Relaxed structures: P-6m2 TaN(10-10) on R-3m LaCuO2(01-12)

8 cells of TaN(10-10) on 3 of LaCuO2(01-12), with [1-210] along [01-1-1]; the film is strained by +3.3% and −0.2% in the plane and −0.7% along its normal. The learned potential PET-MAD placed the film on the substrate, for up to three pairs of terminations. DFT then relaxed up to 6 Å on each side of the interface, with the rest of the substrate held and the rest of the film rigid, and the same atoms of each slab alone.

The interface (18 Cu, 18 La, 40 N, 36 O and 40 Ta atoms), relaxed in r2SCAN+rVV10:
152
Lattice="0 6.0539 0 -11.4957 0 0 0 0 43.2" pbc="T T F"
O -11.492 4.649 7.078
O -7.66 4.649 7.078
O -3.828 4.649 7.078
La -9.576 5.849 7.562
La -5.744 5.849 7.562
La -1.912 5.849 7.562
Cu -11.489 2.964 7.654
Cu -7.657 2.964 7.654
Cu -3.825 2.964 7.654
O -11.491 1.242 8.158
O -7.659 1.242 8.158
O -3.827 1.242 8.158
O -9.575 5.856 9.912
O -5.743 5.856 9.912
O -1.911 5.856 9.912
La -7.663 1.182 10.556
La -3.832 1.182 10.556
La 0 1.182 10.556
Cu -9.576 4.185 10.582
Cu -5.744 4.185 10.582
Cu -1.912 4.185 10.582
O -9.579 2.508 11.227
O -5.747 2.508 11.227
O -1.915 2.508 11.227
O -7.664 1.064 12.99
O -3.832 1.064 12.99
O 0 1.064 12.99
La -9.58 2.416 13.648
La -5.748 2.416 13.648
La -1.916 2.416 13.648
Cu -7.664 5.443 13.648
Cu -3.832 5.443 13.648
Cu 0 5.443 13.648
O -7.664 3.768 14.305
O -3.832 3.768 14.305
O 0 3.768 14.305
O -9.58 2.276 16.079
O -5.748 2.276 16.079
O -1.916 2.276 16.079
Cu -9.58 0.602 16.737
Cu -5.748 0.602 16.737
Cu -1.916 0.602 16.737
La -7.664 3.629 16.737
La -3.832 3.629 16.737
La 0 3.629 16.737
O -9.58 4.981 17.394
O -5.748 4.981 17.394
O -1.916 4.981 17.394
O -7.664 3.457 19.159
O -3.792 3.514 19.169
O -0.041 3.514 19.169
Cu -11.486 1.845 19.809
Cu -7.664 1.779 19.767
Cu -3.843 1.845 19.81
La -9.592 4.784 19.837
La -5.737 4.784 19.837
La -1.916 4.929 19.823
O -7.665 0.106 20.399
O -11.427 0.178 20.461
O -3.902 0.178 20.462
O -9.617 4.793 22.289
O -5.713 4.794 22.289
O -1.917 4.951 22.262
Cu -1.917 3.213 22.598
La -7.665 0.095 22.794
La -3.819 0.222 22.866
La -0.014 0.222 22.866
O -1.917 1.49 22.913
Cu -9.453 3.16 23.032
Cu -5.878 3.161 23.033
O -9.319 1.484 23.759
O -6.014 1.485 23.759
N -7.667 5.96 25.417
N -10.621 3.058 25.519
N -7.667 3.088 25.473
N -4.714 3.059 25.519
N -10.631 5.995 25.47
N -4.704 5.995 25.47
N -1.92 6.042 25.495
N -1.92 3.023 25.577
Ta -9.138 1.501 25.842
Ta -6.197 1.502 25.842
Ta -9.114 4.517 26.088
Ta -6.221 4.517 26.088
Ta -3.334 1.525 26.153
Ta -0.505 1.525 26.152
Ta -3.344 4.527 26.152
Ta -0.495 4.527 26.152
N -10.541 1.501 27.815
N -7.668 1.498 27.77
N -4.794 1.501 27.815
N -10.532 4.535 27.843
N -7.668 4.535 27.815
N -4.803 4.535 27.843
N -1.92 1.499 27.864
N -1.92 4.538 27.87
Ta -9.1 0.008 28.63
Ta -6.235 0.008 28.63
Ta -9.1 3 28.632
Ta -6.235 3 28.632
Ta -3.362 3.015 28.677
Ta -0.478 3.015 28.677
Ta -3.361 6.047 28.676
Ta -0.478 6.047 28.676
N -10.541 3.019 30.338
N -7.668 3.019 30.338
N -4.794 3.019 30.338
N -1.92 3.019 30.338
N -10.541 6.046 30.338
N -7.668 6.046 30.338
N -4.794 6.046 30.338
N -1.92 6.046 30.338
Ta -9.105 1.505 31.174
Ta -6.231 1.505 31.174
Ta -3.357 1.505 31.174
Ta -0.483 1.505 31.174
Ta -9.105 4.532 31.174
Ta -6.231 4.532 31.174
Ta -3.357 4.532 31.174
Ta -0.483 4.532 31.174
N -10.544 1.504 32.848
N -7.67 1.504 32.848
N -4.796 1.504 32.848
N -1.922 1.504 32.848
N -10.544 4.531 32.848
N -7.67 4.531 32.848
N -4.796 4.531 32.848
N -1.922 4.531 32.848
Ta -9.102 3.019 33.693
Ta -6.228 3.019 33.693
Ta -3.354 3.019 33.693
Ta -0.48 3.019 33.693
Ta -9.102 6.046 33.693
Ta -6.228 6.046 33.693
Ta -3.354 6.046 33.693
Ta -0.48 6.046 33.693
N -10.542 3.022 35.379
N -7.668 3.022 35.379
N -4.794 3.022 35.379
N -1.92 3.022 35.379
N -10.542 6.049 35.379
N -7.668 6.049 35.379
N -4.794 6.049 35.379
N -1.92 6.049 35.379
Ta -9.103 1.507 36.169
Ta -6.229 1.507 36.169
Ta -3.355 1.507 36.169
Ta -0.481 1.507 36.169
Ta -9.103 4.534 36.169
Ta -6.229 4.534 36.169
Ta -3.355 4.534 36.169
Ta -0.481 4.534 36.169

The strained slab of P-6m2 TaN(10-10) alone (40 N and 40 Ta atoms), relaxed in r2SCAN+rVV10:
80
Lattice="0 6.0539 0 -11.4957 0 0 0 0 24" pbc="T T F"
N -10.546 0.011 6.689
N -7.672 0.011 6.689
N -4.798 0.011 6.689
N -1.924 0.011 6.689
N -10.546 3.038 6.689
N -7.672 3.038 6.689
N -4.798 3.038 6.689
N -1.924 3.038 6.689
Ta -9.108 1.524 7.263
Ta -6.235 1.524 7.263
Ta -3.361 1.524 7.263
Ta -0.487 1.524 7.263
Ta -9.108 4.551 7.263
Ta -6.235 4.551 7.263
Ta -3.361 4.551 7.263
Ta -0.487 4.551 7.263
N -10.546 1.525 9.01
N -7.672 1.525 9.01
N -4.798 1.525 9.01
N -1.924 1.525 9.01
N -10.546 4.551 9.01
N -7.672 4.551 9.01
N -4.798 4.551 9.01
N -1.924 4.551 9.01
Ta -9.109 0.011 9.838
Ta -6.235 0.011 9.838
Ta -3.361 0.011 9.838
Ta -0.487 0.011 9.838
Ta -9.109 3.038 9.838
Ta -6.235 3.038 9.838
Ta -3.361 3.038 9.838
Ta -0.487 3.038 9.838
N -10.546 0.011 11.522
N -7.672 0.011 11.522
N -4.798 0.011 11.522
N -1.924 0.011 11.522
N -10.546 3.038 11.522
N -7.672 3.038 11.522
N -4.798 3.038 11.522
N -1.924 3.038 11.522
Ta -9.109 1.525 12.358
Ta -6.235 1.525 12.358
Ta -3.361 1.525 12.358
Ta -0.488 1.525 12.358
Ta -9.109 4.552 12.358
Ta -6.235 4.552 12.358
Ta -3.361 4.552 12.358
Ta -0.488 4.552 12.358
N -10.549 1.524 14.032
N -7.675 1.524 14.032
N -4.801 1.524 14.032
N -1.927 1.524 14.032
N -10.549 4.551 14.032
N -7.675 4.551 14.032
N -4.801 4.551 14.032
N -1.927 4.551 14.032
Ta -9.107 0.012 14.877
Ta -6.233 0.012 14.877
Ta -3.359 0.012 14.877
Ta -0.485 0.012 14.877
Ta -9.107 3.039 14.877
Ta -6.233 3.039 14.877
Ta -3.359 3.039 14.877
Ta -0.485 3.039 14.877
N -10.546 0.015 16.563
N -7.672 0.015 16.563
N -4.798 0.015 16.563
N -1.925 0.015 16.563
N -10.546 3.042 16.563
N -7.672 3.042 16.563
N -4.798 3.042 16.563
N -1.925 3.042 16.563
Ta -9.107 1.527 17.353
Ta -6.234 1.527 17.353
Ta -3.36 1.527 17.353
Ta -0.486 1.527 17.353
Ta -9.107 4.554 17.353
Ta -6.234 4.554 17.353
Ta -3.36 4.554 17.353
Ta -0.486 4.554 17.353
